Relaxed surfaces of BaTaO2N (P4/mmm)

Miller indices refer to the conventional cell with roughly a = 4.1 Å, c = 4.1 Å. A slab's termination, or an adsorbate's site, needn't be the most stable one. Unless it was free, the lattice is the bulk crystal's, which may come from another functional.

A (201) slab (12 Ba, 12 N, 24 O and 12 Ta atoms), relaxed in r2SCAN with the first 24 atoms held:
60
Lattice="8.2019 0 0 0 9.1751 0 0 0 26.8055" pbc="T T F"
Ba 0 1.838 11.569
Ba 4.101 1.838 11.569
N 2.05 6.426 11.569
N 6.151 6.426 11.569
O 2.05 3.674 12.486
O 6.151 3.674 12.486
O 0 8.261 12.486
Ta 2.05 8.261 12.486
O 4.101 8.261 12.486
Ta 6.151 8.261 12.486
N 2.05 0.922 13.403
N 6.151 0.922 13.403
Ba 0 5.509 13.403
Ba 4.101 5.509 13.403
O 0 2.757 14.32
Ta 2.05 2.757 14.32
O 4.101 2.757 14.32
Ta 6.151 2.757 14.32
O 2.05 7.345 14.32
O 6.151 7.345 14.32
Ba 0 0.005 15.237
Ba 4.101 0.005 15.237
N 2.05 4.593 15.237
N 6.151 4.593 15.237
O 6.338 1.932 7.084
Ba 8.011 3.763 7.875
O 4.064 0.631 8.641
N 0.147 0.75 8.646
Ta 6.133 1.202 8.719
O 6.303 5.544 8.921
O 1.895 5.557 8.91
Ta 2.037 1.045 9.007
Ba 4.146 7.244 9.628
N 2.031 2.733 9.675
Ba 8.165 7.343 9.735
N 6.224 2.721 9.752
Ta 2.035 4.718 10.572
Ta 6.111 4.698 10.612
O 2.094 9.12 10.608
O 6.134 9.056 10.586
O 0.005 4.536 10.702
O 4.104 4.604 10.669
O 0.003 6.414 16.136
O 4.106 6.482 16.104
O 6.195 1.898 16.198
O 2.033 1.962 16.219
Ta 2.01 6.32 16.194
Ta 6.136 6.3 16.233
Ba 4.064 3.676 17.071
N 2.123 8.297 17.053
N 6.132 8.285 17.13
Ba 0.045 3.774 17.177
Ta 6.138 0.798 17.799
O 2.202 5.475 17.884
O 5.996 5.462 17.896
Ta 2.032 0.641 18.087
N 4.247 1.093 18.159
O 8.165 1.212 18.164
Ba 3.91 7.255 18.931
O 2.237 9.087 19.721

A (201) slab (6 Ba, 6 N, 12 O and 6 Ta atoms), relaxed in r2SCAN with the first 10 atoms held:
30
Lattice="4.1009 0 0 0 9.1751 0 0 0 25.8884" pbc="T T F"
Ba 0 1.838 11.569
N 2.05 6.426 11.569
O 2.05 3.674 12.486
O 0 8.261 12.486
Ta 2.05 8.261 12.486
N 2.05 0.922 13.403
Ba 0 5.509 13.403
O 0 2.757 14.32
Ta 2.05 2.757 14.32
O 2.05 7.345 14.32
N 2.05 9.154 7.456
Ba 0 3.621 7.953
Ba 0 7.624 8.055
O 2.05 5.668 8.716
Ta 2.05 0.946 9.034
O 0 0.858 9.178
N 2.05 2.893 9.268
Ta 2.05 4.905 10.446
O 0 4.571 10.512
O 2.05 0.008 10.772
Ba 0 9.065 15.114
N 2.05 4.558 15.294
O 0 6.436 16.12
Ta 2.05 6.275 16.229
O 2.05 1.91 16.381
N 2.05 8.362 17.092
Ba 0 3.844 17.225
Ta 2.05 0.759 17.868
O 2.05 5.407 17.867
O 0 1.068 18.297

A (211) slab (14 Ba, 14 N, 28 O and 14 Ta atoms), relaxed in r2SCAN with the first 26 atoms held:
70
Lattice="5.8016 0 0 -0.0081 14.2094 0 0 0 27.5208" pbc="T T F"
Ta 0.002 1.182 12.086
Ba 0 4.734 12.086
O 2.901 4.734 12.086
Ta -0.002 8.287 12.086
Ba -0.004 11.839 12.086
O 2.897 11.839 12.086
N 1.449 7.102 12.923
O 4.35 7.102 12.923
N 1.445 14.207 12.923
O 4.346 14.207 12.923
O 0.002 2.365 13.76
Ba 2.903 2.365 13.76
Ta 2.901 5.918 13.76
O -0.002 9.47 13.76
Ba 2.899 9.47 13.76
Ta 2.897 13.023 13.76
O 1.451 4.733 14.598
N 4.352 4.733 14.598
O 1.447 11.838 14.598
N 4.348 11.838 14.598
Ta 0.002 3.549 15.435
Ba 0 7.101 15.435
O 2.901 7.101 15.435
Ta -0.002 10.654 15.435
Ba -0.004 14.206 15.435
O 2.897 14.206 15.435
O 0.16 6.828 7.528
N 0.184 13.907 7.571
Ba 0.05 2.063 8.37
Ba 0.012 9.279 8.51
O 2.794 2.161 8.874
O 2.75 9.209 8.883
Ta 0.005 5.735 8.977
Ta -0.002 12.842 9.009
O 4.267 11.671 9.315
O 4.272 4.662 9.386
N 1.472 4.71 9.457
N 1.496 11.755 9.504
Ta 2.889 10.479 10.222
Ta 2.927 3.351 10.272
O 5.761 7.07 10.357
Ba 2.867 14.127 10.398
O 5.735 14.203 10.41
Ba 2.876 7.042 10.473
N 4.363 2.363 11.219
N 4.416 9.437 11.189
O 1.423 2.349 11.258
O 1.454 9.4 11.271
O 4.344 9.541 16.25
N 1.443 2.368 16.302
O 4.382 2.382 16.263
N 1.381 9.503 16.332
Ba 2.922 11.898 17.048
O 0.063 4.737 17.111
Ba 2.93 4.813 17.123
Ta 2.879 1.38 17.248
O 0.037 11.87 17.164
Ta 2.909 8.461 17.298
N 4.302 7.185 18.017
N 4.334 0.021 18.064
O 1.533 0.069 18.135
O 1.531 7.27 18.206
Ta -0.003 6.098 18.512
Ta 5.792 13.206 18.544
O 3.012 2.57 18.647
O 3.048 9.732 18.638
Ba 5.786 9.662 19.01
Ba 5.756 2.668 19.151
N 5.614 5.033 19.95
O 5.638 12.112 19.993

A (112) slab (7 Ba, 7 N, 14 O and 7 Ta atoms), relaxed in r2SCAN with the first 13 atoms held:
35
Lattice="5.7996 0 0 0 7.1047 0 0 0 27.5249" pbc="T T F"
Ta 0 1.189 12.087
Ba 0 4.741 12.087
N 2.9 4.741 12.087
O 1.45 0.005 12.925
O 4.35 0.005 12.925
N 0 2.374 13.762
Ba 2.9 2.374 13.762
Ta 2.9 5.926 13.762
O 1.45 4.743 14.6
O 4.35 4.743 14.6
Ba 0 0.007 15.437
N 2.9 0.007 15.437
Ta 0 3.559 15.437
O 0 6.715 7.438
Ba 5.796 2.017 8.39
N 2.903 2.08 8.855
Ta 0 5.714 8.945
O 1.488 4.596 9.353
O 4.313 4.596 9.353
Ta 2.899 3.317 10.195
N 0 7.025 10.289
Ba 2.9 6.963 10.445
O 1.41 2.288 11.212
O 4.391 2.289 11.213
O 1.41 2.459 16.313
O 4.391 2.458 16.312
Ba 2.9 4.889 17.08
N 0 4.827 17.236
Ta 2.899 1.431 17.329
O 1.488 0.151 18.172
O 4.313 0.152 18.172
Ta 0 6.139 18.58
N 2.903 2.667 18.67
Ba 5.796 2.731 19.135
O 0 5.138 20.087
